Relaxed structures from a DFT study of the reaction N-H* + AlMe2(OiPr) → N-AlMe2* + iPrOH (first ligand exchange) on β-Si3N4(0001) with 6.0 NH2 and 6.0 NH per nm²

They can include metastable forms, forms that only their symmetry keeps from distorting, and reference structures, such as a clean host or a free molecule. Many lattices were held, and may come from another functional. Learned potentials proposed many of the starting structures, and made any amorphous part.

A slab (1 Al, 5 C, 58 H, 69 N, 1 O and 45 Si atoms), relaxed in r2SCAN+rVV10 with the first 60 atoms held:
179
Lattice="13.1581 0 0 -6.5791 11.3953 0 0 0 27.5" pbc="T T F"
H 10.907 0.976 6
H 6.859 1.361 6
H 1.971 1.461 6
H 4.328 4.775 6
H 0.28 5.159 6
H 8.55 5.26 6
H -2.251 8.573 6
H 6.859 8.958 6
H 1.971 9.058 6
H 4.546 1.866 6.36
H -0.657 2.727 6.36
H 9.268 3.005 6.359
H -2.033 5.664 6.36
H 5.922 6.525 6.36
H 2.69 6.803 6.359
H 4.546 9.463 6.36
H -0.657 10.323 6.36
H -3.89 10.602 6.359
N 8.772 0 7.197
Si 10.487 0.212 7.197
Si 7.731 1.378 7.197
Si 1.52 2.207 7.197
N -0.203 2.392 7.197
N 4.609 2.426 7.197
N 8.752 2.779 7.197
N 2.193 3.798 7.197
Si 3.908 4.011 7.197
Si 1.152 5.177 7.197
Si 8.099 6.006 7.197
N -1.97 6.225 7.197
N 6.376 6.19 7.197
N 2.173 6.577 7.197
N -4.386 7.597 7.197
Si -2.672 7.809 7.197
Si 7.731 8.975 7.197
Si 1.52 9.804 7.197
N -0.203 9.989 7.197
N 4.609 10.023 7.197
N -4.406 10.375 7.197
N 4.386 0 8.649
N 10.985 1.02 8.649
N 1.97 1.372 8.649
N 6.782 1.406 8.649
Si 5.059 1.591 8.649
Si -1.152 2.42 8.649
Si 9.251 3.586 8.649
N -2.193 3.798 8.649
N 4.406 4.818 8.649
N 0.203 5.205 8.649
N 8.549 5.171 8.649
Si -1.52 5.39 8.649
Si 5.427 6.218 8.649
Si 2.672 7.384 8.649
N 4.386 7.597 8.649
N -2.173 8.617 8.649
N 1.97 8.969 8.649
N 6.782 9.003 8.649
Si 5.059 9.188 8.649
Si -1.152 10.017 8.649
Si -3.908 11.183 8.649
N 8.771 0 10.124
Si 10.491 0.205 10.104
Si 7.739 1.393 10.101
Si 1.505 2.207 10.103
N -0.22 2.391 10.095
N 4.618 2.412 10.095
N 8.76 2.794 10.095
N 2.192 3.797 10.129
Si 3.913 3.996 10.101
Si 1.157 5.185 10.101
Si 8.087 6.007 10.102
N -1.962 6.213 10.094
N 6.362 6.19 10.094
N 2.181 6.587 10.09
N -4.384 7.597 10.13
Si -2.664 7.798 10.103
Si 7.74 8.986 10.102
Si 1.505 9.808 10.091
N -0.219 9.987 10.098
N 4.615 10.01 10.102
N -4.398 10.389 10.095
Si 2.673 7.392 11.544
N 1.958 8.971 11.542
N 10.976 1.014 11.554
N 1.953 1.376 11.556
N 6.799 1.421 11.553
Si 5.08 1.589 11.558
Si -1.165 2.41 11.557
Si 9.248 3.602 11.558
N -2.193 3.801 11.646
N 4.41 4.801 11.553
N 0.213 5.219 11.553
N 8.531 5.175 11.555
Si -1.506 5.387 11.556
Si 5.419 6.201 11.555
N -2.167 8.599 11.56
N 6.799 9.006 11.558
Si 5.081 9.181 11.559
Si -1.164 10.003 11.561
Si -3.909 11.201 11.556
N 4.391 0 11.651
N 4.389 7.593 11.65
N -0.159 2.419 12.937
N 4.566 2.456 12.936
N 8.754 2.731 12.941
N 6.423 6.213 12.937
N -2.016 6.253 12.938
N 2.184 6.509 12.927
N 4.576 10.064 12.93
N -4.405 10.328 12.937
Si 10.488 0.24 13.031
Si 7.722 1.374 13.023
Si 1.536 2.206 13.022
Si 3.896 4.023 13.016
Si 1.139 5.151 13.016
Si 8.119 6.002 13.022
Si -2.682 7.824 13.025
Si 7.734 8.962 13.017
Si 1.536 9.844 12.97
N -0.156 10.006 12.954
N 8.778 0.007 13.158
N 2.193 3.796 13.174
N 8.771 7.593 13.177
H 4.158 1.823 13.626
H 9.5 2.687 13.639
H -0.5 3.087 13.63
H -2.433 5.618 13.621
H 2.961 6.406 13.586
H 6.059 6.86 13.634
H -3.651 10.285 13.625
H -0.479 10.716 13.617
H 4.687 9.568 13.807
H 1.567 7.955 14.262
H 2.99 8.683 14.305
N 6.717 1.279 14.407
N 2.105 1.383 14.428
N 4.324 4.941 14.418
N 0.146 5.101 14.424
N 8.681 5.179 14.428
N -2.257 8.731 14.429
N 1.989 8.881 14.399
N 10.911 1.102 14.456
H -0.538 5.837 14.539
N 6.758 8.918 14.451
H 1.803 0.43 14.577
H 11.889 1.339 14.565
H 6.049 2.015 14.581
H 8.378 4.228 14.585
H 5.306 5.116 14.582
H -1.288 8.966 14.586
H 6.316 9.773 14.764
H 7.233 8.491 15.237
H 10.566 0.604 15.276
H 7.146 0.94 15.257
H 2.062 1.923 15.282
H 3.855 4.658 15.269
H 0.652 4.941 15.287
H 8.675 5.719 15.283
H -2.711 8.443 15.286
O 3.726 9.933 16.198
Al 2.082 9.303 16.336
H -0.208 10.599 16.42
H 2.63 6.777 16.638
H 5.566 10.628 16.71
H 5.501 8.106 16.779
H 0.906 7.074 16.883
C 0.729 10.581 16.991
H 7.673 0.219 17.054
C 1.909 7.478 17.083
C 4.724 10.082 17.177
C 5.241 8.724 17.642
H 10.447 0.494 18.007
H 0.449 10.303 18.016
H 2.045 7.424 18.17
H 4.468 8.198 18.21
H 6.123 8.834 18.283
C 4.231 10.918 18.352
H 3.403 10.406 18.858
H 5.026 11.084 19.085

A slab (1 Al, 5 C, 58 H, 69 N, 1 O and 45 Si atoms), relaxed in r2SCAN+rVV10 with the first 60 atoms held:
179
Lattice="13.1581 0 0 -6.5791 11.3953 0 0 0 27.5" pbc="T T F"
H 10.907 0.976 6
H 6.859 1.361 6
H 1.971 1.461 6
H 4.328 4.775 6
H 0.28 5.159 6
H 8.55 5.26 6
H -2.251 8.573 6
H 6.859 8.958 6
H 1.971 9.058 6
H 4.546 1.866 6.36
H -0.657 2.727 6.36
H 9.268 3.005 6.359
H -2.033 5.664 6.36
H 5.922 6.525 6.36
H 2.69 6.803 6.359
H 4.546 9.463 6.36
H -0.657 10.323 6.36
H -3.89 10.602 6.359
N 8.772 0 7.197
Si 10.487 0.212 7.197
Si 7.731 1.378 7.197
Si 1.52 2.207 7.197
N -0.203 2.392 7.197
N 4.609 2.426 7.197
N 8.752 2.779 7.197
N 2.193 3.798 7.197
Si 3.908 4.011 7.197
Si 1.152 5.177 7.197
Si 8.099 6.006 7.197
N -1.97 6.225 7.197
N 6.376 6.19 7.197
N 2.173 6.577 7.197
N -4.386 7.597 7.197
Si -2.672 7.809 7.197
Si 7.731 8.975 7.197
Si 1.52 9.804 7.197
N -0.203 9.989 7.197
N 4.609 10.023 7.197
N -4.406 10.375 7.197
N 4.386 0 8.649
N 10.985 1.02 8.649
N 1.97 1.372 8.649
N 6.782 1.406 8.649
Si 5.059 1.591 8.649
Si -1.152 2.42 8.649
Si 9.251 3.586 8.649
N -2.193 3.798 8.649
N 4.406 4.818 8.649
N 0.203 5.205 8.649
N 8.549 5.171 8.649
Si -1.52 5.39 8.649
Si 5.427 6.218 8.649
Si 2.672 7.384 8.649
N 4.386 7.597 8.649
N -2.173 8.617 8.649
N 1.97 8.969 8.649
N 6.782 9.003 8.649
Si 5.059 9.188 8.649
Si -1.152 10.017 8.649
Si -3.908 11.183 8.649
Si 10.492 0.202 10.101
Si 7.739 1.388 10.103
Si 1.505 2.206 10.103
N -0.219 2.393 10.094
N 4.617 2.411 10.096
N 8.758 2.793 10.095
N 2.193 3.797 10.134
Si 3.914 3.996 10.101
Si 1.158 5.188 10.101
Si 8.086 6.006 10.103
N -1.964 6.212 10.094
N 6.361 6.192 10.095
N 2.181 6.587 10.089
N -4.386 7.598 10.138
Si -2.663 7.799 10.104
Si 7.738 8.987 10.098
Si 1.505 9.802 10.107
N -0.22 9.987 10.095
N 4.618 10.012 10.091
N -4.399 10.388 10.095
N 2.194 11.394 10.129
Si 2.663 7.401 11.548
Si 5.067 9.185 11.549
N 10.996 1.002 11.554
N 1.95 1.371 11.556
N 6.798 1.419 11.556
Si 5.081 1.585 11.557
Si -1.163 2.41 11.556
Si 9.242 3.599 11.56
N 10.962 3.798 11.648
N 4.416 4.797 11.555
N 0.211 5.216 11.553
N 8.526 5.176 11.561
Si -1.508 5.384 11.554
Si 5.412 6.206 11.551
N 4.384 7.596 11.646
N -2.171 8.601 11.56
N 1.947 8.97 11.558
N 6.789 9.019 11.553
Si -1.154 10.004 11.563
Si -3.906 11.198 11.555
N -2.19 11.393 11.65
N -0.156 2.423 12.938
N 4.57 2.45 12.939
N 8.749 2.725 12.942
N -2.031 6.248 12.934
N 6.42 6.228 12.935
N 2.201 6.483 12.914
N -0.151 10.016 12.943
N 4.553 10.044 12.934
N -4.399 10.316 12.938
Si 10.472 0.231 13.016
Si 7.724 1.355 13.024
Si 1.538 2.202 13.02
Si 3.898 4.017 13.014
Si 1.143 5.146 13.012
Si 8.113 6.006 13.025
Si -2.683 7.824 13.022
Si 7.724 8.959 13
Si 1.548 9.794 13.053
N 2.196 3.789 13.182
N 8.763 7.599 13.2
N 2.197 11.394 13.172
H 4.03 9.413 13.547
H 4.161 1.817 13.627
H 9.508 2.675 13.624
H -0.49 3.106 13.621
H -2.435 5.612 13.622
H 2.973 6.41 13.579
H 6.048 6.862 13.638
H -3.629 10.251 13.608
H -0.49 10.696 13.626
H 1.871 7.926 14.194
N 10.927 1.122 14.422
N 6.73 1.278 14.43
N 2.103 1.371 14.425
N 4.347 4.925 14.422
N 0.139 5.098 14.417
N 8.66 5.175 14.434
N -2.235 8.722 14.429
N 2.084 8.906 14.4
N 6.706 9.007 14.441
H 6.197 9.892 14.442
H 1.819 0.409 14.548
H 11.902 1.358 14.542
H -0.517 5.863 14.518
H -1.251 8.936 14.538
H 6.072 2.025 14.599
H 8.371 4.216 14.568
H 5.339 5.062 14.563
H 7.325 8.984 15.248
H 10.506 0.791 15.281
H 7.206 0.988 15.275
H 2.028 1.899 15.285
H 3.903 4.599 15.273
H 0.655 4.966 15.279
H 8.63 5.706 15.294
H -2.629 8.367 15.291
H 4.869 8.74 15.41
O 4.366 8.908 16.238
Al 2.394 9.016 16.188
H 5.887 6.724 16.371
H 2.243 6.468 16.504
H 8.993 0.207 16.651
H 0.718 7.228 16.928
C 1.807 7.326 17.035
H 0.852 10.867 16.981
C 1.936 10.713 17.082
H 6.187 9.062 17.165
C 5.475 7.039 17.333
C 5.244 8.535 17.351
H 4.535 6.509 17.5
H 6.182 6.76 18.12
H 2.024 7.189 18.101
H 2.144 10.733 18.157
C 4.64 9.046 18.637
H 4.487 10.125 18.597
H 3.683 8.562 18.842
H 5.321 8.821 19.462

A slab (1 Al, 5 C, 58 H, 69 N, 1 O and 45 Si atoms), relaxed in r2SCAN+rVV10 with the first 60 atoms held:
179
Lattice="13.1581 0 0 -6.5791 11.3953 0 0 0 27.5" pbc="T T F"
H 10.907 0.976 6
H 6.859 1.361 6
H 1.971 1.461 6
H 4.328 4.775 6
H 0.28 5.159 6
H 8.55 5.26 6
H -2.251 8.573 6
H 6.859 8.958 6
H 1.971 9.058 6
H 4.546 1.866 6.36
H -0.657 2.727 6.36
H 9.269 3.005 6.359
H -2.033 5.664 6.36
H 5.922 6.525 6.36
H 2.689 6.803 6.359
H 4.546 9.463 6.36
H -0.657 10.323 6.36
H -3.89 10.602 6.359
N 8.772 0 7.197
Si 10.487 0.212 7.197
Si 7.731 1.379 7.197
Si 1.52 2.207 7.197
N -0.203 2.392 7.197
N 4.609 2.426 7.197
N 8.752 2.779 7.197
N 2.193 3.798 7.197
Si 3.908 4.011 7.197
Si 1.152 5.177 7.197
Si 8.099 6.006 7.197
N -1.97 6.225 7.197
N 6.376 6.191 7.197
N 2.173 6.577 7.197
N -4.386 7.597 7.197
Si -2.672 7.809 7.197
Si 7.731 8.975 7.197
Si 1.52 9.804 7.197
N -0.203 9.989 7.197
N 4.609 10.023 7.197
N -4.406 10.375 7.197
N 4.386 0 8.649
N 10.985 1.02 8.649
N 1.97 1.372 8.649
N 6.783 1.406 8.649
Si 5.059 1.591 8.649
Si -1.152 2.42 8.649
Si 9.251 3.586 8.649
N -2.193 3.799 8.649
N 4.406 4.818 8.649
N 0.203 5.205 8.649
N 8.549 5.171 8.649
Si -1.52 5.389 8.649
Si 5.427 6.218 8.649
Si 2.672 7.384 8.649
N 4.386 7.597 8.649
N -2.173 8.617 8.649
N 1.97 8.969 8.649
N 6.782 9.003 8.649
Si 5.059 9.188 8.649
Si -1.152 10.017 8.649
Si -3.908 11.183 8.649
N 8.774 0.002 10.123
Si 10.497 0.2 10.107
Si 7.741 1.387 10.092
Si 1.501 2.21 10.1
N -0.224 2.39 10.098
N 4.616 2.414 10.091
N 8.756 2.795 10.1
N 2.192 3.799 10.128
Si 3.912 4 10.1
Si 1.159 5.19 10.101
Si 8.087 6.007 10.103
N -1.96 6.212 10.096
N 6.363 6.187 10.093
N 2.181 6.591 10.093
N -4.385 7.597 10.126
Si -2.667 7.797 10.101
Si 7.737 8.984 10.1
Si 1.513 9.805 10.102
N -0.216 9.993 10.099
N 4.62 10.01 10.092
N -4.401 10.388 10.092
N 6.789 1.404 11.544
Si 5.068 1.583 11.545
Si -3.92 11.2 11.55
N 4.377 0 11.643
N 10.984 0.996 11.564
N 1.951 1.379 11.553
Si -1.171 2.398 11.564
Si 9.243 3.607 11.562
N 4.418 4.796 11.554
N 0.217 5.216 11.555
N 8.538 5.183 11.559
Si -1.501 5.382 11.556
Si 5.42 6.205 11.554
Si 2.672 7.403 11.554
N 4.391 7.592 11.641
N -2.18 8.605 11.559
N 1.97 8.98 11.551
N 6.797 9.014 11.553
Si 5.075 9.181 11.552
Si -1.167 10.006 11.552
N 10.962 3.797 11.657
N -0.159 2.418 12.942
N 4.554 2.441 12.94
N 8.714 2.742 12.942
N 6.422 6.212 12.937
N -2.006 6.253 12.939
N 2.178 6.522 12.932
N -0.154 10.002 12.927
N 4.572 10.043 12.927
N -4.413 10.325 12.933
Si 7.755 1.344 12.975
Si 1.531 2.211 13.015
Si 3.898 4.031 13.018
Si 1.15 5.161 13.016
Si 8.115 6.006 13.029
Si -2.69 7.814 13.013
Si 7.714 8.962 13.022
Si 1.542 9.79 13.028
Si 10.489 0.215 13.052
N 2.197 3.795 13.171
N -4.391 7.604 13.174
N 2.192 11.385 13.161
H 4.05 1.816 13.576
H -0.495 3.097 13.627
H -2.442 5.621 13.613
H 2.929 6.484 13.623
H 6.072 6.879 13.626
H 4.211 9.418 13.647
H 9.353 2.822 13.729
H -3.696 10.367 13.653
H -0.703 9.96 13.779
H 6.01 2.147 14.212
N 2.111 1.381 14.421
N 6.727 1.436 14.433
N 4.347 4.922 14.422
N 0.155 5.081 14.421
N 8.693 5.222 14.444
N 6.726 8.898 14.431
N 2.063 8.97 14.436
H 6.194 0.564 14.472
N 10.956 0.952 14.508
H 5.331 5.124 14.543
N -2.19 8.656 14.461
H 1.725 0.463 14.6
H 11.878 1.352 14.585
H -0.539 5.8 14.565
H 1.796 8.007 14.579
H 6.075 9.65 14.613
H 8.439 4.286 14.736
H -1.276 8.404 14.822
H 10.278 1.4 15.119
H 8.797 5.828 15.247
H -2.862 8.577 15.215
H 2.091 1.945 15.262
H 3.953 4.567 15.285
H 0.624 4.831 15.281
H 7.18 8.583 15.277
H 2.065 9.507 15.293
H -2.239 4.116 15.588
O 8.897 2.555 16.042
Al 7.366 1.701 16.291
H -1.581 2.79 16.563
C 10.943 3.683 16.59
H 0.313 10.531 16.582
H 6.021 3.88 16.715
H 2.027 10.901 16.829
H 4.961 2.481 16.873
C 9.539 3.321 17.049
C 1.008 11.268 17.009
C 5.972 2.85 17.096
H 8.969 4.257 17.198
H -1.755 4.405 17.273
H 0.86 11.23 18.095
H 6.039 2.918 18.188
H 10.107 1.626 18.255
C 9.577 2.576 18.378
H 8.569 2.362 18.746
H 10.093 3.166 19.142

A slab (1 Al, 5 C, 58 H, 69 N, 1 O and 45 Si atoms), relaxed in r2SCAN+rVV10 with the first 60 atoms held:
179
Lattice="13.1581 0 0 -6.5791 11.3953 0 0 0 27.5" pbc="T T F"
H 10.907 0.976 6
H 6.859 1.361 6
H 1.971 1.461 6
H 4.328 4.775 6
H 0.28 5.159 6
H 8.55 5.26 6
H -2.251 8.573 6
H 6.859 8.958 6
H 1.971 9.058 6
H 4.546 1.866 6.36
H -0.657 2.727 6.36
H 9.269 3.005 6.359
H -2.033 5.664 6.36
H 5.922 6.525 6.36
H 2.689 6.803 6.359
H 4.546 9.463 6.36
H -0.657 10.323 6.36
H -3.89 10.602 6.359
N 8.772 0 7.197
Si 10.487 0.212 7.197
Si 7.731 1.379 7.197
Si 1.52 2.207 7.197
N -0.203 2.392 7.197
N 4.609 2.426 7.197
N 8.752 2.779 7.197
N 2.193 3.798 7.197
Si 3.908 4.011 7.197
Si 1.152 5.177 7.197
Si 8.099 6.006 7.197
N -1.97 6.225 7.197
N 6.376 6.191 7.197
N 2.173 6.577 7.197
N -4.386 7.597 7.197
Si -2.672 7.809 7.197
Si 7.731 8.975 7.197
Si 1.52 9.804 7.197
N -0.203 9.989 7.197
N 4.609 10.023 7.197
N -4.406 10.375 7.197
N 4.386 0 8.649
N 10.985 1.02 8.649
N 1.97 1.372 8.649
N 6.783 1.406 8.649
Si 5.059 1.591 8.649
Si -1.152 2.42 8.649
Si 9.251 3.586 8.649
N -2.193 3.799 8.649
N 4.406 4.818 8.649
N 0.203 5.205 8.649
N 8.549 5.171 8.649
Si -1.52 5.389 8.649
Si 5.427 6.218 8.649
Si 2.672 7.384 8.649
N 4.386 7.597 8.649
N -2.173 8.617 8.649
N 1.97 8.969 8.649
N 6.782 9.003 8.649
Si 5.059 9.188 8.649
Si -1.152 10.017 8.649
Si -3.908 11.183 8.649
N 8.774 0.001 10.122
Si 10.496 0.2 10.105
Si 7.741 1.387 10.091
Si 1.501 2.21 10.1
N -0.224 2.391 10.099
N 4.615 2.414 10.091
N 8.757 2.795 10.101
N 2.192 3.799 10.129
Si 3.911 4.001 10.1
Si 1.159 5.19 10.101
Si 8.087 6.007 10.103
N -1.96 6.211 10.096
N 6.363 6.188 10.093
N 2.181 6.591 10.094
N -4.385 7.597 10.125
Si -2.667 7.796 10.101
Si 7.737 8.984 10.1
Si 1.513 9.804 10.101
N -0.216 9.993 10.099
N 4.619 10.009 10.092
N -4.401 10.388 10.092
N 6.789 1.403 11.541
Si 5.067 1.582 11.544
Si -3.92 11.2 11.55
N 4.377 -0.001 11.642
N 10.984 0.996 11.562
N 1.952 1.379 11.552
Si -1.17 2.398 11.564
Si 9.243 3.608 11.562
N 4.417 4.797 11.552
N 0.217 5.215 11.555
N 8.539 5.184 11.559
Si -1.501 5.381 11.557
Si 5.42 6.205 11.554
Si 2.671 7.402 11.555
N 4.39 7.592 11.642
N -2.18 8.604 11.558
N 1.971 8.98 11.55
N 6.797 9.014 11.552
Si 5.076 9.18 11.552
Si -1.167 10.006 11.552
N 10.962 3.796 11.66
N -0.159 2.412 12.944
N 4.554 2.441 12.939
N 8.708 2.746 12.942
N 6.423 6.21 12.936
N -2.003 6.253 12.941
N 2.176 6.524 12.934
N -0.154 10 12.928
N 4.576 10.045 12.929
N -4.415 10.326 12.933
Si 10.489 0.214 13.046
Si 7.755 1.344 12.972
Si 1.533 2.21 13.015
Si 3.898 4.032 13.016
Si 1.149 5.16 13.016
Si 8.115 6.004 13.031
Si -2.69 7.813 13.013
Si 7.714 8.961 13.021
Si 1.542 9.791 13.026
N 2.197 3.795 13.169
N -4.39 7.605 13.17
N 2.192 11.385 13.153
H 4.046 1.816 13.572
H -0.489 3.099 13.624
H -2.439 5.622 13.617
H 2.927 6.485 13.624
H 6.072 6.874 13.628
H 4.211 9.42 13.647
H 9.331 2.846 13.74
H -3.698 10.368 13.652
H -0.705 9.949 13.778
H 5.998 2.13 14.198
N 2.12 1.38 14.417
N 6.723 1.429 14.424
N 4.345 4.925 14.42
N 0.154 5.072 14.422
N 6.728 8.895 14.431
N 2.066 8.977 14.439
H 6.202 0.551 14.466
N 10.937 0.946 14.512
H 5.33 5.121 14.54
N 8.699 5.241 14.452
N -2.192 8.656 14.461
H 1.735 0.465 14.606
H 11.856 1.346 14.617
H -0.546 5.785 14.567
H 1.801 8.016 14.592
H 6.077 9.645 14.617
H 8.475 4.313 14.79
H -1.281 8.4 14.827
H 10.232 1.413 15.074
H 8.821 5.871 15.233
H -2.867 8.585 15.213
H 2.126 1.946 15.257
H 3.955 4.564 15.282
H 0.632 4.833 15.281
H 7.179 8.571 15.276
H 2.085 9.522 15.291
H -1.889 3.54 15.656
O 8.862 2.593 16.041
Al 7.341 1.716 16.282
C 10.864 3.778 16.643
H -2.742 4.775 16.585
H 0.393 10.543 16.587
H 4.889 2.455 16.71
H 5.953 3.862 16.679
H 2.083 10.968 16.883
C 5.879 2.821 17.02
C 1.049 11.305 17.034
C 9.825 2.754 17.073
H 10.341 1.789 17.228
H -1.47 3.816 17.361
H 5.868 2.852 18.116
H 0.865 11.259 18.114
H 8.619 4.09 18.267
C 9.176 3.156 18.391
H 8.48 2.388 18.743
H 9.932 3.3 19.168

A slab (1 Al, 5 C, 58 H, 69 N, 1 O and 45 Si atoms), relaxed in r2SCAN+rVV10 with the first 60 atoms held:
179
Lattice="13.1581 0 0 -6.5791 11.3953 0 0 0 27.5" pbc="T T F"
H 10.907 0.976 6
H 6.859 1.361 6
H 1.971 1.461 6
H 4.328 4.775 6
H 0.28 5.159 6
H 8.55 5.26 6
H -2.251 8.573 6
H 6.859 8.958 6
H 1.971 9.058 6
H 4.546 1.866 6.36
H -0.657 2.727 6.36
H 9.269 3.005 6.359
H -2.033 5.664 6.36
H 5.922 6.525 6.36
H 2.689 6.803 6.359
H 4.546 9.463 6.36
H -0.657 10.323 6.36
H -3.89 10.602 6.359
N 8.772 0 7.197
Si 10.487 0.212 7.197
Si 7.731 1.379 7.197
Si 1.52 2.207 7.197
N -0.203 2.392 7.197
N 4.609 2.426 7.197
N 8.752 2.779 7.197
N 2.193 3.798 7.197
Si 3.908 4.011 7.197
Si 1.152 5.177 7.197
Si 8.099 6.006 7.197
N -1.97 6.225 7.197
N 6.376 6.191 7.197
N 2.173 6.577 7.197
N -4.386 7.597 7.197
Si -2.672 7.809 7.197
Si 7.731 8.975 7.197
Si 1.52 9.804 7.197
N -0.203 9.989 7.197
N 4.609 10.023 7.197
N -4.406 10.375 7.197
N 4.386 0 8.649
N 10.985 1.02 8.649
N 1.97 1.372 8.649
N 6.783 1.406 8.649
Si 5.059 1.591 8.649
Si -1.152 2.42 8.649
Si 9.251 3.586 8.649
N -2.193 3.799 8.649
N 4.406 4.818 8.649
N 0.203 5.205 8.649
N 8.549 5.171 8.649
Si -1.52 5.389 8.649
Si 5.427 6.218 8.649
Si 2.672 7.384 8.649
N 4.386 7.597 8.649
N -2.173 8.617 8.649
N 1.97 8.969 8.649
N 6.782 9.003 8.649
Si 5.059 9.188 8.649
Si -1.152 10.017 8.649
Si -3.908 11.183 8.649
N 8.77 0 10.122
Si 10.49 0.207 10.102
Si 7.737 1.393 10.106
Si 1.505 2.208 10.101
N -0.22 2.392 10.095
N 4.62 2.409 10.098
N 8.759 2.794 10.093
N 2.193 3.798 10.129
Si 3.914 3.994 10.1
Si 1.158 5.187 10.101
Si 8.088 6.007 10.1
N -1.961 6.214 10.093
N 6.363 6.189 10.092
N 2.181 6.589 10.092
N -4.386 7.598 10.125
Si -2.666 7.798 10.102
Si 7.739 8.986 10.101
Si 1.508 9.808 10.092
N -0.218 9.984 10.099
N 4.613 10.011 10.099
N -4.4 10.391 10.096
Si 5.42 6.199 11.549
Si 2.676 7.396 11.545
N 1.972 8.976 11.543
N 10.974 1.016 11.551
N 1.955 1.379 11.555
N 6.802 1.414 11.561
Si 5.086 1.584 11.562
Si -1.167 2.411 11.556
Si 9.246 3.602 11.556
N -2.192 3.805 11.647
N 4.409 4.8 11.552
N 0.216 5.226 11.555
N 8.534 5.178 11.552
Si -1.505 5.391 11.556
N 4.392 7.59 11.642
N -2.18 8.602 11.556
N 6.796 9.004 11.558
Si 5.076 9.181 11.552
Si -1.166 9.998 11.56
Si -3.91 11.202 11.555
N -2.19 11.392 11.656
N -0.155 2.422 12.935
N 4.566 2.452 12.94
N 8.742 2.738 12.932
N 6.424 6.208 12.933
N -2.009 6.26 12.939
N 2.189 6.523 12.941
N -0.15 9.963 12.938
N 4.575 10.061 12.928
N -4.415 10.334 12.94
Si 10.486 0.24 13.027
Si 7.721 1.374 13.048
Si 1.539 2.214 13.017
Si 3.901 4.02 13.015
Si 1.141 5.16 13.018
Si 8.12 5.999 13.02
Si -2.68 7.828 13.027
Si 7.736 8.959 13.012
Si 1.54 9.84 12.975
N 8.781 0.004 13.156
N 2.195 3.804 13.172
N 8.767 7.591 13.169
H 4.142 1.823 13.624
H 9.466 2.733 13.65
H -0.497 3.095 13.624
H -2.411 5.625 13.63
H 2.982 6.399 13.577
H -3.648 10.274 13.613
H 6.027 6.805 13.653
H -0.55 10.447 13.738
H 4.898 9.612 13.778
H 1.73 7.937 14.227
N 10.935 1.103 14.435
N 2.114 1.392 14.425
N 4.331 4.936 14.421
N 0.147 5.103 14.425
N 8.67 5.18 14.432
N -2.306 8.731 14.44
N 1.987 8.915 14.435
N 6.845 1.385 14.505
H -0.519 5.855 14.547
H 3.009 8.892 14.463
N 6.758 8.969 14.461
H 1.83 0.432 14.561
H 11.901 1.359 14.576
H 6.033 1.975 14.602
H 8.345 4.241 14.617
H 5.319 5.058 14.601
H -1.373 8.957 14.77
H 6.528 9.885 14.829
H 6.808 0.556 15.091
H 7.154 8.415 15.211
H -2.918 8.541 15.221
H 10.467 0.843 15.294
H 2.051 1.925 15.283
H 3.85 4.64 15.262
H 0.656 4.941 15.285
H 8.723 5.733 15.276
O -0.111 10.11 16.021
Al 1.45 9.336 16.299
H -1.957 10.883 16.364
H 3.833 10.365 16.641
H 9.159 0.222 16.737
H 2.243 6.93 16.82
H 0.48 6.978 16.779
C -1.094 10.524 16.952
C 2.817 10.578 17.002
C 1.368 7.533 17.107
H 6.332 1.114 17.202
H -1.854 8.504 17.215
C 5.988 0.279 17.816
C -1.56 9.363 17.824
H 2.875 10.546 18.097
H 1.347 7.54 18.203
H -2.409 9.66 18.447
H 0.25 11.343 18.436
H 5.197 0.639 18.481
H -0.752 9.035 18.485
